Relaxed structures: amorphous Zn38Sn34In28 oxide

A learned potential made each cell by melting and quenching, and DFT then relaxed it at 0 K.

A cell of the glass, with its volume free (In12O62Sn14Zn16), relaxed in r2SCAN+rVV10:
104
Lattice="10.9762 0 0 0 10.9762 0 0 0 10.9762" pbc="T T T"
In 8.033 9.485 0.082
O 2.285 1.323 0.227
O 4.066 8.672 0.232
O 1.348 9.74 0.342
Sn 7.174 5.861 0.396
Sn 3.225 10.428 0.366
O 0.425 3.47 0.655
O 9.994 0.348 0.948
O 2.709 4.527 0.972
O 9.177 5.558 0.958
O 8.939 2.801 1.274
O 7.121 7.748 1.257
Zn 5.102 7.968 1.639
Zn 4.427 4.803 1.748
O 6.313 4.846 1.806
Zn 1.928 6.335 1.786
In 2.153 2.675 1.937
In 0.017 9.726 1.93
O 7.521 10.28 1.975
Sn 8.497 1.044 2.143
Sn 10.202 4.209 2.128
O 3.902 10.765 2.239
O 6.767 2.044 2.303
O 3.762 6.656 2.335
O 1.25 0.599 2.778
O 9.581 8.519 2.805
O 4.027 3.144 2.939
O 0.33 5.839 2.913
In 5.102 1.294 3.152
Zn 7.165 3.816 3.2
Sn 7.603 8.546 3.184
O 1.433 8.831 3.298
O 0.695 3.247 3.357
O 5.607 8.637 3.451
O 9.058 3.953 3.842
Zn 9.933 6.869 3.874
Sn 2.613 10.522 3.856
O 9.278 0.834 3.971
O 7.971 6.725 4.143
Zn 4.01 7.289 4.109
Zn 0.243 1.38 4.25
Zn 1.352 4.79 4.449
O 3.522 1.118 4.622
Zn 4.36 3.949 4.772
O 6.261 4.346 4.81
O 6.189 1.073 4.948
O 3.081 5.421 4.915
O 7.688 9.5 5.003
O 3.291 9.062 5.121
Sn 1.114 8.617 5.322
Sn 7.969 0.462 5.518
O 1.034 10.601 5.505
O 5.223 7.003 5.587
O 10.319 7.792 5.577
Zn 5.783 8.946 5.583
Sn 9.704 3.572 5.743
Sn 6.99 5.948 5.755
O 0.107 5.033 5.916
O 0.234 2.247 5.956
In 4.598 1.264 6.397
O 8.551 2.109 6.508
O 1.972 7.413 6.605
O 4.253 3.4 6.735
O 8.495 4.87 6.775
Zn 8.963 8.687 6.847
In 3.698 6.053 6.863
O 7.4 7.535 7.024
O 5.18 10.204 6.976
Zn 0.986 0.962 7.142
O 8.272 10.539 7.333
Zn 3.446 9.369 7.408
In 0.379 6.403 7.479
O 2.866 0.764 7.626
O 5.857 5.438 7.623
O 6.025 1.752 7.973
O 4.427 7.713 8.139
O 10.478 8.241 8.14
Zn 9.023 1.049 8.288
Sn 5.527 3.631 8.383
O 2.461 5.749 8.563
Sn 6.315 7.213 8.728
In 8.804 4.584 8.836
In 6.191 10.809 8.789
O 10.938 0.259 8.865
O 2.282 9.14 8.955
O 1.328 2.734 9.104
O 10.671 5.41 9.198
Sn 3.082 1.794 9.333
O 9.363 2.611 9.349
O 6.748 8.984 9.53
Sn 0.383 9.367 9.518
O 8.06 6.453 9.632
O 4.1 3.421 9.716
O 6.993 3.945 9.841
In 3.197 7.342 9.864
O 4.406 0.334 9.971
In 1.588 4.608 10.109
O 7.689 0.49 10.187
O 5.405 6.369 10.384
In 10.927 1.747 10.516
Zn 7.763 2.37 10.647
Zn 10.252 6.723 10.724
O 1.35 6.747 10.935
O 9.959 8.682 10.874

A cell of the glass, with its volume free (In12O62Sn14Zn16), relaxed in r2SCAN+rVV10:
104
Lattice="10.9858 0 0 0 10.9858 0 0 0 10.9858" pbc="T T T"
O 1.428 1.434 0.001
In 8.764 0.516 0.117
O 10.857 7.33 0.542
Zn 5.528 7.425 0.647
O 4.374 1.023 0.697
O 10.819 4.414 0.654
Zn 1.117 5.771 0.659
O 4.764 9.194 0.737
O 3.385 4.19 0.985
In 9.028 6.628 1.05
O 10.84 10.433 1.12
O 7.147 10.614 1.196
O 2.483 6.94 1.387
O 6.195 2.961 1.539
O 8.285 4.784 1.544
Sn 1.122 8.631 1.466
O 8.874 1.811 1.778
O 2.478 10.107 1.792
Sn 1.203 0.766 1.943
Sn 4.323 2.51 2.076
Sn 9.747 3.568 2.144
O 5.356 6.234 2.223
Zn 6.566 4.698 2.386
O 0.42 2.547 2.521
Sn 3.406 5.587 2.626
Zn 7.633 9.19 2.567
Sn 4.32 10.037 2.578
O 8.585 7.559 2.8
O 2.783 1.595 2.927
In 7.317 1.15 2.984
O 5.778 8.792 3.164
O 5.262 0.784 3.335
O 1.59 5.069 3.431
O 0.81 8.221 3.41
O 4.094 3.865 3.563
O 0.788 10.93 3.693
O 8.429 10.553 3.849
O 9.836 4.705 3.861
In 1.863 3.089 4.096
O 6.725 5.248 4.342
Zn 8.461 6.292 4.288
O 3.736 6.67 4.326
Sn 5.696 7.114 4.309
Zn 10.059 0.413 4.386
O 3.515 9.781 4.405
O 8.149 2.567 4.464
In 0.515 6.446 4.576
Sn 1.529 9.553 4.937
O 0.081 1.999 5.043
O 7.324 7.985 5.154
Zn 8.978 9.046 5.179
Zn 4.358 0.442 5.308
Sn 9.803 3.496 5.529
O 9.741 7.147 5.487
In 6.674 3.481 5.64
O 10.649 9.99 5.806
O 1.594 7.738 5.903
O 5.028 2.28 5.972
O 2.244 2.789 6.109
O 0.199 4.957 6.204
O 2.408 0.033 6.34
O 5.343 6.996 6.391
In 3.343 6.84 6.498
O 8.36 4.482 6.655
O 5.388 10.391 6.728
Sn 0.948 1.439 6.968
In 6.609 8.455 7.093
O 8.17 10.034 7.068
O 10.08 2.384 7.258
O 7.315 2.165 7.407
In 3.821 3.083 7.42
In 9.645 6.284 7.409
O 3.2 5.08 7.638
Zn 10.081 9.836 7.745
Zn 1.207 4.591 7.811
Zn 3.523 10.105 7.755
Sn 6.804 0.316 7.888
O 3.112 8.242 8.117
O 7.908 7.184 8.239
O 0.566 0.046 8.318
O 10.703 7.911 8.276
Sn 8.689 3.285 8.483
O 1.693 2.766 8.589
O 10.208 4.681 8.803
O 4.2 0.238 9.141
Sn 1.474 7.767 9.116
O 6.461 9.57 9.12
O 4.388 3.103 9.466
O 7.241 4.189 9.512
Zn 6.875 6.055 9.469
O 1.701 5.835 9.678
Zn 8.208 8.624 9.673
O 9.397 10.08 9.737
O 6.842 1.09 9.882
O 9.471 2.165 9.991
In 3.664 5.035 9.961
O 5.086 6.424 10.034
Zn 3.16 1.552 10.103
In 0.322 3.072 10.156
Zn 0.422 10.649 10.169
Zn 6.183 2.906 10.474
O 1.64 9.115 10.493
Sn 5.532 10.649 10.632
O 7.465 7.39 10.967

A cell of the glass, with its volume free (In10O58Sn14Zn15), relaxed in r2SCAN+rVV10:
97
Lattice="10.8632 0 0 0 10.8632 0 0 0 10.8632" pbc="T T T"
O 3.022 10.443 0.301
O 2.174 5.315 0.396
O 10.446 3.362 0.605
O 0.921 0.798 0.85
O 10.719 8.705 0.766
In 8.608 4.475 1.037
In 6.509 6.98 0.97
In 0.7 6.719 1.117
Zn 8.882 9.503 1.058
Zn 3.453 4.113 1.391
O 2.349 8.014 1.411
O 5.058 8.65 1.45
Sn 10.011 1.56 1.469
Sn 1.404 9.803 1.523
O 4.713 5.843 1.691
O 10.014 5.787 2.069
O 8.476 2.696 2.198
O 4.862 2.952 2.203
O 7.612 8.489 2.155
O 7.279 5.526 2.508
Zn 3.832 7.368 2.456
O 9.564 10.743 2.541
Sn 6.165 9.662 2.859
O 6.733 0.7 2.997
Zn 5.632 4.553 2.993
O 2.607 4.444 3.127
O 0.016 1.938 3.427
O 4.383 10.423 3.418
Sn 4.787 1.511 3.549
O 1.383 10.022 3.48
Zn 9.742 5.355 3.868
Sn 7.968 2.121 3.996
Zn 6.981 6.701 4.108
Sn 10.554 0.047 4.31
In 1.491 3.153 4.274
O 3.183 7.704 4.268
Zn 3.234 5.675 4.374
O 6.031 8.386 4.407
O 3.063 1.74 4.526
O 6.152 2.516 4.731
O 5.37 5.565 4.75
O 0.526 5.039 4.811
O 8.693 3.815 4.895
Zn 1.392 8.437 4.867
O 10.387 9.028 5.03
O 8.82 0.827 5.23
O 8.627 6.505 5.187
Sn 4.431 8.692 5.615
O 0.665 0.659 5.994
In 2.734 0.51 6.173
O 4.773 10.595 6.204
O 2.978 5.824 6.295
O 2.514 9.206 6.386
O 1.575 3.189 6.498
Sn 8.509 5.003 6.539
In 9.309 8.131 6.518
O 4.363 3.432 6.571
Zn 6.079 2.62 6.657
Sn 1.071 5.216 6.733
Sn 4.915 5.39 6.752
O 0.483 7.137 6.774
Zn 7.94 0.229 6.91
O 5.205 7.421 7.027
O 7.612 9.242 7.039
In 10.713 2.154 7.243
O 6.777 4.455 7.292
O 10.11 4.283 7.451
O 6.672 1.384 7.949
O 8.327 6.634 7.857
Zn 5.079 0.334 8.073
O 9.282 0.982 8.134
In 1.371 8.561 8.103
O 3.272 1.162 8.23
In 3.203 3.283 8.246
O 1.889 4.936 8.611
In 6.51 8.29 8.55
O 10.123 8.615 8.583
O 4.688 4.864 8.836
O 1.098 10.446 9.007
O 0.745 2.368 9.125
O 5.273 9.822 9.32
Zn 6.535 4.53 9.431
Zn 10.032 10.453 9.356
Zn 8.027 1.692 9.527
O 2.695 7.824 9.473
Sn 9.183 7.104 9.624
Zn 3.449 6.042 9.796
Sn 2.073 1.012 9.988
O 5.27 7.226 10.054
Sn 0.923 4.096 10.199
O 10.675 5.937 10.155
O 7.914 8.51 10.243
O 7.559 3.281 10.374
O 2.827 2.872 10.484
O 7.77 5.863 10.515
Sn 4.064 8.837 10.542
O 9.038 0.463 10.836

A cell of the glass, with its volume free (In12O61Sn14Zn15), relaxed in r2SCAN+rVV10:
102
Lattice="10.7409 0 0 0 10.7409 0 0 0 10.7409" pbc="T T T"
O 5.329 10.656 0.049
In 0.357 4.372 0.129
Zn 1.678 6.93 0.155
O 2.187 0.253 0.434
O 9.418 3.184 0.569
Sn 3.591 3.745 0.654
Zn 3.736 9.823 0.698
O 7.245 1.9 0.838
Zn 0.946 9.479 0.826
O 10.425 0.465 0.907
O 5.876 7.136 0.915
O 2.853 8.165 1.102
Zn 7.449 6.102 1.42
O 9.203 8.593 1.352
O 1.728 3.301 1.51
Zn 1.249 1.434 1.716
O 0.66 5.981 1.659
Sn 5.869 0.759 1.816
O 4.544 2.404 2.019
In 4.207 6.937 2.039
O 6.811 4.335 2.119
O 7.262 10.127 2.218
Sn 8.291 2.937 2.282
O 3.828 4.916 2.402
Sn 9.309 10.335 2.384
Zn 10.29 7.32 2.585
O 4.27 10.432 2.711
Zn 1.744 4.809 2.827
O 0.367 9.327 2.789
O 8.384 6.746 2.978
O 9.442 1.496 3.086
O 6.706 1.911 3.497
Sn 5.378 3.684 3.519
Zn 3.367 1.256 3.614
O 9.344 4.089 3.553
O 5.318 7.6 3.616
In 7.243 8.44 3.584
O 1.399 1.202 3.67
O 2.5 8.129 4.295
O 8.794 9.922 4.356
In 10.634 2.703 4.495
Sn 4.322 9.062 4.531
In 1.35 9.932 4.522
O 1.276 4.362 4.572
O 4.02 2.72 4.687
In 8.502 5.594 4.758
O 10.605 6.939 4.836
O 6.094 9.954 4.782
O 6.407 4.773 4.885
Sn 7.397 0.633 5.147
O 3.489 5.626 5.154
O 3.281 10.578 5.357
Sn 1.714 6.469 5.521
O 7.809 7.539 5.483
O 8.775 2.017 5.688
Zn 9.535 8.42 5.709
In 2.704 3.589 6.094
O 6.193 1.971 6.185
In 5.269 5.916 6.225
O 0.156 9.748 6.237
O 4.875 8.04 6.283
O 0.628 2.353 6.425
Zn 4.47 1.016 6.488
O 8.837 4.651 6.646
In 9.957 0.744 6.991
O 7.899 10.467 7.012
O 1.559 5.096 7.134
O 2.073 7.795 7.088
Zn 7.123 8.468 7.111
Sn 7.585 2.977 7.277
O 3.098 1.935 7.541
O 4.289 4.485 7.485
O 6.719 6.477 7.706
Zn 0.118 3.736 7.758
Sn 3.806 8.732 7.82
O 5.022 10.349 7.774
O 9.377 7.806 7.986
In 0.623 8.841 8.216
O 9.171 2.256 8.299
Sn 8.643 5.844 8.373
Zn 2.899 5.567 8.49
Zn 4.631 2.961 8.581
O 0.19 0.194 8.806
O 6.346 1.96 8.813
O 7.422 4.255 8.825
O 2.513 9.87 8.77
O 3.981 7.164 9.018
O 10.356 5.099 9.067
O 6.781 8.7 9.109
Sn 6.517 10.705 9.096
Sn 2.153 1.1 9.227
O 0.747 2.556 9.634
In 5.878 6.553 9.677
O 8.383 10.681 9.911
Sn 9.705 1.482 10.077
O 3.587 2.273 10.071
In 8.752 8.517 10.095
O 0.388 8.213 10.188
O 2.373 5.156 10.344
O 8.084 6.464 10.277
Zn 6.723 3.31 10.368
O 5.167 4.502 10.37

A cell of the glass, with its volume free (In12O62Sn14Zn16), relaxed in r2SCAN+rVV10:
104
Lattice="11.0047 0 0 0 11.0047 0 0 0 11.0047" pbc="T T T"
O 6.753 0.375 0.045
Zn 5.23 1.664 0.05
O 6.234 5.726 0.133
Zn 5.442 9.808 0.307
In 10.756 2.608 0.92
Zn 9.095 8.336 1.046
O 1.957 8.986 1.049
O 8.571 6.523 1.214
In 2.391 0.176 1.254
Sn 8.394 0.429 1.292
O 9.086 3.855 1.294
O 1.79 5.798 1.454
Sn 3.652 4.093 1.578
Sn 3.127 7.431 1.623
O 1.63 2.086 1.741
O 4.906 2.591 1.671
O 4.918 8.43 1.689
O 8.146 9.609 1.961
In 6.362 6.685 2.051
O 4.383 5.854 2.228
O 10.091 1.079 2.331
O 7.476 1.383 2.767
In 9.375 5.35 2.838
O 3.725 10.776 2.756
O 7.302 5.088 3.121
Zn 5.662 1.666 3.22
O 2.797 3.952 3.363
O 2.327 7.667 3.518
Zn 1.219 2.43 3.609
O 10.965 4.147 3.581
In 5.115 9.351 3.604
In 1.498 5.662 3.675
O 10.73 6.875 3.715
O 6.578 7.883 3.756
In 9.093 1.455 4.115
Sn 0.715 8.567 4.501
Zn 3.353 0.239 4.573
O 5.417 0.206 4.579
O 5.534 3.042 4.597
Zn 8.233 8.175 4.608
O 1.356 10.47 4.626
O 9.835 9.14 4.888
O 8.551 3.346 5.021
Sn 6.858 4.545 4.999
O 2.577 1.99 5.062
O 10.965 1.983 5.224
Sn 3.727 3.734 5.166
O 4.401 8.553 5.425
Zn 10.43 3.894 5.514
O 5.085 5.469 5.538
O 7.919 6.308 5.493
O 2.207 5.1 5.653
O 8.376 0.595 5.838
Zn 5.849 7.336 5.941
Sn 1.267 0.829 6.302
O 1.454 7.925 6.318
O 7.232 9.093 6.275
In 6.312 0.042 6.39
O 3.056 10.842 6.612
In 9.298 9.85 6.785
Zn 8.409 2.359 6.851
O 10.301 5.162 6.985
Zn 1.058 6.131 7.021
Sn 3.222 8.834 7.008
O 4.076 3.352 7.087
O 7.266 4.261 7.136
Zn 3.704 5.466 7.278
Sn 8.379 6.037 7.418
O 0.083 10.648 7.427
O 6.714 1.668 7.688
O 9.213 7.853 7.822
O 3.99 7.252 7.916
O 5.167 10.076 7.946
O 6.612 6.924 8.008
O 9.803 2.425 8.149
O 1.718 1.621 8.207
Sn 5.791 3.338 8.319
O 1.896 4.945 8.407
In 7.018 9 8.484
O 8.405 10.553 8.606
Zn 10.516 4.096 8.707
In 3.55 0.273 8.805
Zn 2.798 3.177 8.755
O 2.461 9.431 8.82
O 4.805 4.94 8.911
In 10.758 0.844 9.116
O 4.477 2.106 9.312
Zn 7.75 1.227 9.439
O 8.966 5.535 9.377
Sn 5.174 6.74 9.599
Zn 9.874 7.314 9.554
O 0.804 7.097 9.672
O 7.096 3.182 9.954
O 6.145 8.379 10.248
Sn 1.134 9.038 10.245
Sn 1.774 5.476 10.39
O 0.249 4.083 10.472
O 1.032 0.051 10.571
O 10.141 8.932 10.589
O 9.405 1.336 10.733
O 3.42 6.854 10.659
O 2.996 3.909 10.759
O 3.982 0.013 10.888
Sn 7.952 4.737 10.941

A cell of the glass, with its volume free (In12O62Sn14Zn16), relaxed in r2SCAN+rVV10:
104
Lattice="10.9619 0 0 0 10.9619 0 0 0 10.9619" pbc="T T T"
Zn 10.191 1.471 0.029
O 1.66 5.601 0.295
O 3.784 2.704 0.456
O 6.322 4.026 0.533
O 9.04 5.678 0.485
In 5.738 1.842 0.647
Sn 8.413 3.756 0.805
O 8.447 8.71 0.844
Zn 1.285 10.511 0.926
Sn 8.153 10.688 1.121
O 10.353 3.334 1.23
O 4.223 5.794 1.237
O 7.754 1.823 1.441
O 10.124 0.173 1.546
O 6.85 6.68 1.496
O 10.734 7.322 1.555
O 2.276 9.03 1.713
In 4.074 8.033 1.753
O 1.827 3.604 2.132
Zn 2.406 5.42 2.146
Sn 8.759 7.064 2.107
O 1.731 0.849 2.255
Sn 5.87 5.078 2.25
O 4.805 0.871 2.362
Sn 3.203 2.169 2.445
O 7.637 4.08 2.841
In 1.022 8.175 3.046
O 4.687 3.65 3.119
Zn 10.916 3.889 3.132
O 7.561 10.674 3.096
Zn 10.936 0.709 3.223
O 2.93 6.852 3.302
Zn 7.992 2.102 3.436
O 4.994 9.01 3.356
O 9.499 5.8 3.637
O 7.875 7.834 3.782
O 10.439 9.438 3.805
O 9.865 2.404 3.953
Sn 5.605 10.832 3.954
O 5.885 5.851 4.082
O 1.03 5.164 4.257
O 3.305 2.092 4.468
Sn 8.582 9.504 4.584
O 6.397 1.677 4.686
In 7.819 5.213 4.793
In 5.862 7.76 4.796
O 0.666 0.484 5.081
Sn 4.863 3.222 5.138
Sn 2.576 6.146 5.228
O 1.229 7.845 5.159
In 10.636 6.344 5.447
O 6.71 9.682 5.426
O 9.039 0.197 5.634
O 4.329 10.676 5.659
In 2.527 0.762 5.754
Zn 10.278 1.759 5.78
O 6.426 4.216 5.978
O 3.34 4.383 5.985
O 4.056 7.284 6.008
In 0.161 9.61 6.106
O 9.522 8.193 6.205
Zn 7.473 1.063 6.302
O 9.201 5.279 6.507
O 6.791 7.177 6.659
Zn 3.617 9.011 6.754
O 1.34 5.781 6.914
O 4.908 2.416 7.05
O 10.872 3.075 7.077
O 2.055 10 7.08
Sn 1.789 3.899 7.433
Zn 4.919 0.467 7.451
O 2.201 1.844 7.53
O 8.015 2.531 7.511
Zn 6.779 9.168 7.517
Zn 5.142 6.871 7.736
O 6.742 0.114 7.84
In 8.537 6.859 7.837
O 10.634 10.645 7.924
Sn 6.347 3.733 7.957
O 4.921 8.798 8.164
Sn 9.436 3.786 8.307
O 5.106 5.217 8.632
O 7.847 4.988 8.728
Sn 1.494 0.166 8.773
O 3.628 0.229 9.121
Zn 3.801 2.167 9.138
O 10.309 7.349 9.146
O 7.819 8.42 9.064
O 2.745 3.841 9.239
Zn 7.534 1.133 9.287
O 10.957 4.573 9.403
O 5.8 2.445 9.47
In 9.842 9.369 9.47
Zn 4.869 9.86 9.905
O 8.831 2.747 10.02
O 8.924 0.1 10.2
O 0.984 1.598 10.159
O 0.922 9.78 10.165
In 4.353 4.694 10.464
Sn 10.845 6.251 10.692
Zn 6.89 7.925 10.806
O 5.018 8.292 10.938
O 6.364 10.918 10.926
In 1.292 3.492 10.96
